Relaxed structures: amorphous Ge28Te48Se24

A learned potential made each cell by melting and quenching, and DFT then relaxed it at 0 K.

A cell of the glass, with its volume free (28 Ge, 24 Se and 48 Te atoms), relaxed in r2SCAN+rVV10:
100
Lattice="14.9143 0 0 0 14.9143 0 0 0 14.9143" pbc="T T T"
Ge 5.495 0.618 0.123
Se 8.096 5.172 0.165
Se 3.513 1.882 0.636
Ge 7.863 7.442 0.842
Ge 5.377 7.63 0.976
Te 8.117 12.542 0.967
Ge 14.114 13.072 0.966
Te 14.566 1.156 1.055
Te 10.497 10.757 1.056
Se 1.038 4.412 1.187
Te 7.406 1.757 1.344
Se 5.306 13.474 1.297
Se 11.604 3.872 1.428
Ge 0.732 6.774 1.371
Te 4.651 10.059 1.444
Te 13.221 7.592 1.546
Se 0.382 10.949 2.007
Ge 7.219 10.345 2.352
Te 11.885 13.597 2.384
Ge 7.055 14.384 2.917
Te 4.521 6.12 2.995
Te 8.508 7.642 3.315
Ge 0.395 3.795 3.41
Ge 2.107 7.058 3.386
Ge 12.771 3.673 3.528
Te 8.21 4.843 3.874
Ge 14.136 9.879 3.924
Te 1.346 1.536 4.374
Se 6.453 11.439 4.418
Te 2.111 9.453 4.548
Te 13.05 14.734 4.633
Se 11.625 1.983 4.711
Te 10.499 10.484 4.654
Te 4.076 2.188 4.792
Se 1.061 5.564 4.943
Te 12.234 5.827 4.933
Se 9.301 14.177 5.326
Se 14.159 11.936 5.447
Ge 8.528 11.939 5.452
Ge 9.838 5.307 5.823
Te 7.255 2.628 6.16
Te 5.068 6.685 6.416
Ge 12.174 11.167 6.535
Te 2.047 13.772 6.599
Se 9.144 7.449 6.69
Ge 4.041 0.54 6.839
Ge 3.244 8.572 6.778
Ge 7.742 0.214 6.883
Se 5.74 13.829 6.989
Te 13.132 8.809 7.183
Te 13.667 1.508 7.699
Te 2.452 3.671 7.665
Se 7.984 11.433 7.715
Te 9.38 3.708 7.832
Se 4.286 10.407 7.876
Te 1.275 7.326 8.097
Ge 10.983 7.739 8.141
Se 11.798 12.809 8.237
Te 0.375 14.446 8.7
Ge 9.507 12.811 8.922
Se 8.77 0.156 9.037
Se 0.525 11.026 8.971
Te 3.979 1.874 9.089
Te 0 3.544 9.093
Te 11.651 5.396 9.164
Te 5.403 6.523 9.188
Ge 2.948 5.735 9.361
Se 10.065 9.234 9.655
Ge 2.811 11.05 9.658
Ge 0.66 9.01 10.21
Se 3.536 13.191 10.299
Te 6.908 10.781 10.78
Te 11.84 0.345 11.418
Ge 10.174 5.521 11.382
Te 8.2 7.233 11.405
Se 13.747 8.156 11.443
Se 2.704 9.412 11.387
Te 1.492 5.626 11.493
Te 11.903 10.069 11.463
Te 9.302 12.123 11.465
Te 9.32 3.081 11.833
Te 6.571 3.424 11.753
Te 14.138 13.837 12.069
Se 1.458 1.779 12.243
Te 5.712 0.114 12.49
Ge 4.161 12.952 12.627
Te 13.404 4.015 12.735
Te 2.973 3.848 13.005
Ge 6.917 5.619 13.062
Te 5.555 10.761 13.161
Te 11.744 6.122 13.385
Te 4.599 6.729 13.519
Te 12.55 12.115 13.776
Te 10.887 0.603 13.983
Te 9.299 8.998 14.113
Te 2.063 13.075 14.264
Ge 1.733 0.771 14.357
Se 1.664 7.985 14.547
Ge 12.625 2.451 14.716
Ge 14.507 9.5 14.899

A cell of the glass, with its volume free (28 Ge, 24 Se and 48 Te atoms), relaxed in r2SCAN+rVV10:
100
Lattice="15.0356 0 0 0 15.0356 0 0 0 15.0356" pbc="T T T"
Te 2.219 2.875 0.177
Ge 5.642 5.278 0.425
Te 9.45 2.105 0.555
Se 2.473 10.42 0.749
Te 13.404 0.788 1.179
Ge 3.633 4.498 1.664
Te 11.199 7.176 1.689
Se 3.239 14.239 1.688
Se 7.536 5.776 1.75
Te 7.826 13.526 1.77
Ge 0.288 2.507 1.888
Te 10.921 9.884 1.874
Se 14.68 12.699 1.851
Te 6.332 1.625 2.497
Te 14.435 4.859 2.561
Ge 1.045 10.935 2.591
Te 2.314 6.521 2.675
Te 4.604 8.149 2.798
Se 14.802 9.034 3.22
Te 6.313 11.847 3.494
Te 10.632 3.828 3.608
Ge 3.833 13.019 3.587
Ge 12.758 10.241 3.698
Te 4.457 3.264 3.812
Ge 6.402 6.405 3.845
Te 13.285 12.761 3.977
Te 1.172 1.61 4.212
Se 2.258 11.521 4.542
Te 7.92 0.738 4.552
Ge 13.038 4.008 4.612
Te 7.73 8.619 4.793
Te 9.637 5.82 5.236
Te 13.698 1.567 5.304
Se 4.125 14.589 5.34
Ge 6.395 13.841 5.45
Te 5.238 9.612 5.626
Se 11.684 9.509 5.676
Te 7.304 4.458 5.837
Te 0.944 5.977 6.069
Te 13.074 5.91 6.361
Te 4.043 5.991 6.792
Se 0.483 9.76 7.123
Te 9.597 13.19 7.368
Ge 13.198 9.977 7.471
Te 8.205 2.43 7.642
Te 3.83 3.356 7.692
Ge 7.006 13.04 7.714
Te 1.609 14.545 7.805
Se 12.91 12.313 7.927
Ge 0.931 7.612 8.102
Te 6.178 10.626 8.162
Te 8.189 7.715 8.513
Te 1.149 3.802 8.585
Te 10.559 0.276 8.802
Te 2.52 12.168 8.791
Te 3.357 7.558 9.07
Se 12.29 8.48 9.1
Te 5.961 14.883 9.188
Te 9.965 5.815 9.389
Se 0.033 0.029 9.738
Ge 8.27 3.867 9.801
Ge 14.215 7.291 9.848
Te 13.362 4.807 9.898
Ge 12.312 12.154 10.257
Te 5.905 4.773 10.414
Ge 4.222 13.315 10.368
Ge 1.061 2.028 10.538
Se 10.255 10.889 10.573
Te 7.565 8.688 11.044
Te 14.574 10.995 11.023
Se 11.625 14.326 10.979
Se 3.3 1.985 11.36
Te 8.938 2.054 11.59
Te 2.412 9.333 11.636
Se 5.17 11.506 11.632
Ge 0.551 7.646 11.976
Ge 3.38 14.81 12.13
Ge 6.85 6.447 12.16
Ge 14.234 4.454 12.342
Se 14.623 2.131 12.457
Se 11.481 8.35 12.593
Se 1.308 5.505 12.655
Ge 9.939 11.612 12.815
Ge 13.151 10.078 12.989
Se 8.595 13.537 13.056
Se 8.826 5.746 13.36
Te 1.342 13.791 13.402
Se 5.278 14.93 13.552
Ge 8.294 3.448 13.676
Te 4.951 7.167 13.804
Ge 5.168 12.567 13.772
Te 12.143 12.224 14.041
Te 11.712 1.374 14.148
Se 12.617 4.796 14.085
Se 5.979 3.236 14.241
Te 8.501 9.874 14.186
Ge 12.448 7.134 14.421
Te 14.735 8.51 14.43
Ge 7.411 12.194 14.648
Ge 3.027 12.601 14.999

A cell of the glass, with its volume free (28 Ge, 24 Se and 48 Te atoms), relaxed in r2SCAN+rVV10:
100
Lattice="15.0705 0 0 0 15.0705 0 0 0 15.0705" pbc="T T T"
Ge 2.659 2.934 0.112
Te 6.288 7.32 0.149
Te 1.797 9.328 0.096
Te 5.27 14.489 0.234
Se 9.869 7.304 0.41
Se 12.092 4.484 0.482
Ge 9.729 4.93 0.806
Te 7.882 11.253 0.887
Te 4.566 4.481 1.136
Te 3.546 11.106 1.277
Te 1.855 1.063 1.757
Se 11.478 10.399 1.831
Ge 13.043 8.608 1.901
Te 7.008 2.383 2.085
Te 13.925 13.583 2.552
Te 8.17 15.014 2.867
Te 5.96 8.249 2.992
Te 5.609 14.031 2.992
Te 8.707 4.287 3.108
Se 3.426 7.834 3.064
Se 14.74 9.784 3.116
Te 12.496 6.398 3.234
Te 0.91 5.174 3.334
Ge 3.503 5.467 3.364
Ge 12.95 11.358 3.448
Ge 0.867 2.6 3.682
Se 13.557 2.342 3.827
Se 9.076 8.64 3.935
Ge 13.227 0.078 4.482
Se 10.878 0.113 4.82
Se 5.102 4.521 4.826
Se 8.436 12.362 4.762
Te 2.639 13.482 4.8
Te 5.409 10.148 5.345
Ge 8.109 10.121 5.529
Te 12.712 7.617 5.695
Se 12.136 11.393 5.716
Te 2.136 2.36 5.942
Ge 10.078 7.579 5.877
Te 1.629 11.125 5.923
Ge 10.421 13.062 5.874
Se 9.496 5.371 6.022
Ge 1.328 15.032 6.379
Se 14.077 14.626 6.607
Te 5.794 14.512 6.734
Ge 4.751 5.314 7.071
Te 8.953 2.291 7.213
Te 2.28 5.918 7.369
Se 6.37 7.032 7.522
Te 0.22 8.748 7.632
Ge 5.108 9.017 7.732
Te 9.218 9.252 7.708
Ge 7.823 0.098 8.155
Te 11.752 4.812 8.332
Ge 4.706 12.618 8.315
Se 5.436 3.542 8.448
Te 9.83 13.419 8.423
Ge 7.809 4.466 8.503
Ge 1.41 11.957 8.451
Te 1.899 14.475 8.836
Te 14.064 10.883 8.905
Te 2.814 8.249 9.058
Te 6.578 10.693 9.073
Se 0.019 2.574 9.203
Ge 10.785 2.471 9.336
Ge 13.571 4.28 10.115
Se 13.219 14.388 10.082
Te 6.804 0.728 10.522
Te 2.738 10.936 10.463
Se 8.779 3.408 10.722
Te 15.047 6.305 10.907
Te 4.955 13.753 10.859
Ge 14.177 1.287 10.983
Te 2.537 2.582 11.069
Te 7.654 7.167 11.231
Ge 6.938 12.002 11.762
Se 12.712 2.906 11.93
Te 14.766 10.918 11.909
Te 9.976 14.921 11.952
Ge 1.85 4.945 12.087
Se 11.43 6.178 12.064
Ge 9.19 5.264 12.214
Te 4.063 6.275 12.197
Ge 12.257 13.753 12.172
Te 12.004 11.188 12.278
Te 8.891 9.246 12.485
Se 0.748 0.716 12.621
Se 5.221 10.598 12.877
Te 4.257 2.197 13.219
Se 8.53 3.93 14.084
Te 13.914 14.589 14.072
Ge 6.925 9.644 14.184
Ge 7.348 13.103 14.174
Ge 11.837 6.549 14.383
Te 0.82 4.593 14.451
Te 9.199 14.926 14.607
Se 13.661 8.037 14.698
Te 0.072 11.651 14.665
Te 2.646 13.181 14.705
Ge 3.569 6.843 14.777

A cell of the glass, with its volume free (28 Ge, 24 Se and 48 Te atoms), relaxed in r2SCAN+rVV10:
100
Lattice="14.8998 0 0 0 14.8998 0 0 0 14.8998" pbc="T T T"
Se 11.182 2.3 0.119
Te 8.035 7.167 0.23
Ge 0.068 8.428 0.197
Ge 14.669 12.16 0.193
Ge 1.117 4.926 0.393
Se 1.968 13.08 0.532
Te 0.191 2.541 0.664
Te 7.376 3.874 1.013
Te 13.08 13.925 1.303
Se 3.236 5.046 1.435
Se 14.41 6.411 1.358
Ge 9.305 9.118 1.427
Te 7.297 1.163 1.564
Se 14.363 10.219 1.619
Ge 12.344 3.844 1.779
Ge 3.103 7.388 1.76
Ge 5.573 10.191 1.817
Se 5.386 7.827 2.141
Se 11.195 8.05 2.425
Te 3.879 1.231 2.562
Se 7.806 10.517 2.7
Se 9.492 0.724 2.858
Te 1.157 1.403 3.093
Te 3.674 11.231 3.295
Te 10.05 4.82 3.35
Se 1.719 7.765 3.721
Te 13.644 12.726 3.684
Te 12.756 1.958 3.812
Te 6.206 4.703 4.239
Ge 10.286 2.453 4.371
Te 7.306 13.584 4.444
Ge 4.967 2.39 4.639
Te 10.421 11.628 4.701
Ge 11.057 7.986 4.808
Ge 3.083 9.291 4.971
Te 0.947 13.823 5.127
Te 12.263 5.731 5.24
Te 2.157 5.117 5.341
Te 8.625 7.901 5.7
Te 12.43 9.922 5.833
Te 6.735 0.932 5.913
Ge 4.582 5.925 5.874
Se 4.964 8.244 6.08
Ge 8.686 10.48 6.225
Te 6.361 11.643 6.223
Se 12.117 14.114 6.491
Te 3.124 2.778 6.593
Te 14.281 7.458 6.595
Te 14.213 2.704 6.803
Ge 14.282 0.101 6.926
Te 1.44 10.064 6.921
Te 10.017 2.859 6.952
Te 3.666 13.818 7.2
Ge 10.774 0.575 7.91
Ge 4.829 4.459 7.904
Se 8.787 14.155 7.872
Te 3.506 11.225 8.257
Te 9.424 10.272 8.795
Te 6.979 3.398 8.965
Se 7.02 7.259 9.025
Ge 13.595 8.055 9.049
Se 0.061 14.017 8.967
Te 0.576 3.152 9.285
Te 3.975 0.555 9.453
Te 11.171 7.244 9.632
Ge 6.682 9.702 9.627
Te 14.046 10.544 9.567
Te 11.889 4.613 9.67
Se 3.534 5.213 9.742
Ge 9.123 12.741 9.737
Ge 1.39 0.787 9.961
Se 0.383 6.71 10.055
Se 11.432 0.899 10.172
Ge 5.273 6.692 10.503
Te 11.484 13.324 10.719
Te 6.795 13.197 10.875
Se 4.174 8.693 11.14
Te 2.802 12.255 11.381
Ge 6.384 3.472 11.524
Ge 0.761 10.268 11.834
Te 7.989 9.322 12.061
Te 3.998 2.477 12.195
Ge 14.475 6.22 12.206
Te 8.537 2.231 12.268
Te 12.672 4.297 12.333
Te 0.724 0.94 12.473
Se 6.219 5.672 12.475
Ge 7.299 11.686 12.936
Se 13.998 11.852 12.879
Se 1.639 5.428 13.031
Se 13.629 8.286 13.117
Ge 5.521 8.565 13.254
Ge 2.4 13.974 13.256
Te 4.747 0.278 13.707
Te 10.337 6.111 13.803
Te 4.96 11.195 14.185
Ge 9.432 3.689 14.271
Te 9.075 12.774 14.514
Te 10.678 10.609 14.638
Se 2.444 8.632 14.738

A cell of the glass, with its volume free (28 Ge, 24 Se and 48 Te atoms), relaxed in r2SCAN+rVV10:
100
Lattice="14.8461 0 0 0 14.8461 0 0 0 14.8461" pbc="T T T"
Te 10.63 0.592 0.047
Se 1.113 12.805 0
Te 7.966 5.311 0.125
Te 13.001 6.952 0.102
Se 1.24 1.555 0.565
Ge 2.568 14.446 0.946
Te 0.992 5.494 1.122
Se 14.139 9.985 1.084
Te 4.96 3.518 1.215
Se 4.044 7.215 1.248
Te 7.474 8.984 1.234
Te 7.73 0.7 1.387
Ge 7.69 11.571 1.523
Ge 2.414 3.321 1.679
Ge 4.782 9.502 1.775
Te 10.011 4.355 1.93
Ge 0.204 11.967 2.004
Te 13.093 2.834 2.292
Te 10.065 12.047 2.413
Se 12.43 6.975 2.608
Se 5.807 12.54 2.64
Ge 8.964 2.262 3.08
Te 13.329 13.622 3.119
Ge 13.681 8.93 3.158
Ge 14.816 1.209 3.628
Te 2.702 14.096 3.592
Ge 1.113 6.187 3.676
Te 2.162 11.394 3.674
Te 6.286 0.52 3.912
Se 0.927 8.514 4.241
Te 2.409 2.896 4.274
Te 7.346 6.932 4.347
Se 10.337 0.728 4.379
Se 7.147 2.903 4.5
Te 5.204 8.725 4.515
Te 3.439 5.514 4.579
Se 12.256 10.139 4.553
Ge 12.775 3.656 4.684
Ge 5.763 11.51 4.986
Se 14.134 5.661 5.259
Ge 13.77 11.939 5.344
Te 10.472 4.72 5.411
Te 8.438 11.805 5.447
Ge 8.426 14.467 5.39
Te 13.705 1.704 6.072
Te 4.389 13.55 6.884
Te 7.467 6.403 7.03
Te 11.59 12.592 7.093
Te 10.758 8.108 7.16
Te 0.932 13.687 7.414
Te 5.192 4.906 7.507
Te 0.067 4.601 7.681
Te 8.555 0.43 7.853
Te 10.907 4.074 8.063
Se 14.189 9.956 8.051
Se 3.289 10.121 8.172
Te 1.69 6.751 8.285
Ge 11.847 10.183 8.322
Te 5.871 1.07 8.499
Te 7.033 9.385 8.64
Ge 13.486 13.65 8.646
Se 2.962 1.929 8.793
Ge 4.297 12.134 9.021
Se 12.659 0.963 9.246
Ge 11.098 6.46 9.182
Te 4.616 8.423 9.526
Ge 1.658 0.16 9.581
Ge 14.755 8.202 9.555
Te 6.312 3.597 9.759
Te 6.624 11.744 10.119
Ge 2.807 4.005 10.308
Se 10.76 10.306 10.431
Se 0.192 3.752 10.479
Ge 14.561 1.404 10.611
Se 12.957 7.024 10.584
Se 13.962 12.501 10.69
Te 8.969 6.418 10.818
Te 2.775 13.092 10.997
Se 10.215 13.942 11.167
Te 10.442 3.006 11.333
Ge 11.766 12.195 11.471
Te 0.839 9.345 11.744
Te 5.053 0.263 11.979
Ge 11.368 0.841 12.372
Te 5.867 6.199 12.595
Te 1.779 6.906 12.622
Te 6.94 2.256 12.689
Se 2.796 3.357 12.744
Se 13.728 0.853 12.801
Te 11.925 4.445 13.248
Ge 9.889 6.09 13.26
Ge 7.083 9.491 13.32
Ge 4.971 3.804 13.47
Se 4.61 9.983 13.469
Ge 4.022 7.705 13.807
Se 12.181 11.75 13.754
Te 7.883 12.318 13.791
Te 10.85 8.386 13.966
Te 4.836 14.014 14.552
Ge 10.327 12.813 14.799

A cell of the glass, with its volume free (28 Ge, 24 Se and 48 Te atoms), relaxed in r2SCAN+rVV10:
100
Lattice="14.7816 0 0 0 14.7816 0 0 0 14.7816" pbc="T T T"
Ge 11.667 2.507 0.062
Te 2.811 14.636 0.133
Te 3.226 7.6 0.367
Se 13.447 4.696 0.542
Te 3.937 11.662 0.712
Se 6.706 1.116 0.985
Se 6.478 9.002 1.012
Te 14.519 12.768 0.962
Te 1.424 10.531 1.142
Ge 14.732 2.738 1.332
Se 13.046 1.082 1.552
Ge 8.976 0.974 1.786
Te 10.092 11.557 1.832
Te 9.762 3.486 1.948
Te 9.862 7.035 2.046
Se 6.328 5.275 2.062
Te 12.76 10.961 2.27
Te 2.717 5.013 2.536
Te 5.701 13.113 2.791
Ge 7.266 7.443 2.854
Se 14.342 7.555 3.009
Te 10.331 9.238 3.628
Te 0.905 3.312 3.716
Ge 1.842 7.12 3.832
Te 3.199 14.056 3.819
Te 9.464 14.116 3.784
Te 3.825 9.028 3.967
Se 5.841 2.519 4.223
Te 6.402 10.874 4.288
Se 12.298 4.285 4.42
Te 0.121 0.099 4.561
Ge 13.413 6.365 4.828
Se 8.395 5.156 5.223
Ge 4.607 0.824 5.436
Te 12.626 13.18 5.492
Te 9.786 1.521 5.683
Ge 7.632 2.937 5.776
Se 14.579 9.769 5.844
Ge 10.657 5.13 5.966
Se 4.613 5.7 6.034
Te 0.933 5.978 6.174
Te 11.522 7.596 6.189
Ge 4.586 8.09 6.288
Te 10.359 11.403 6.274
Ge 4.764 12.135 6.372
Se 6.236 14.218 6.446
Te 7.113 8.638 6.662
Ge 1.04 0.15 6.963
Ge 14.222 11.795 7.06
Te 2.971 1.915 7.185
Ge 13.754 3.225 7.362
Ge 0.849 8.317 7.473
Se 1.596 12.701 7.613
Se 6.683 2.955 7.964
Ge 5.828 5.183 8.027
Te 11.253 4.045 8.346
Te 3.244 9.161 8.286
Te 6.219 11.068 8.376
Te 13.696 0.707 8.471
Se 7.513 6.794 8.622
Te 9.612 13.757 8.702
Ge 10.896 11.433 8.804
Te 4.833 13.564 9.089
Se 13.24 11.701 9.24
Se 0.17 4.197 9.361
Te 13.862 8.099 9.408
Ge 13.125 5.65 9.672
Te 10.012 9.125 9.651
Se 4.204 5.042 9.762
Te 9.528 0.926 10.641
Ge 0.193 1.027 10.831
Te 2.769 1.447 10.926
Te 8.239 5.055 11.045
Te 3.908 12.193 11.393
Ge 5.753 5.557 11.485
Te 6.95 0.971 11.582
Te 7.495 11.557 11.704
Se 12.091 5.897 11.849
Te 5.86 8.243 11.756
Se 1.941 8.924 11.845
Se 0.096 13.667 11.865
Ge 9.602 10.081 12.018
Te 13.018 2.145 12.213
Se 1.119 5.326 12.363
Te 13.765 10.241 12.366
Ge 2.409 14.061 12.363
Te 11.485 11.694 12.797
Ge 13.746 4.551 12.917
Ge 3.845 9.495 13.313
Se 5.003 4.468 13.425
Ge 1.195 7.433 13.536
Se 9.57 8.335 13.621
Ge 7.603 14.764 13.869
Te 9.05 4.114 13.954
Ge 7.261 7.784 13.951
Te 7.17 12.226 14.331
Te 10.2 0.012 14.402
Te 1.916 2.505 14.462
Ge 6.875 5.396 14.592
Te 13.77 8.519 14.556
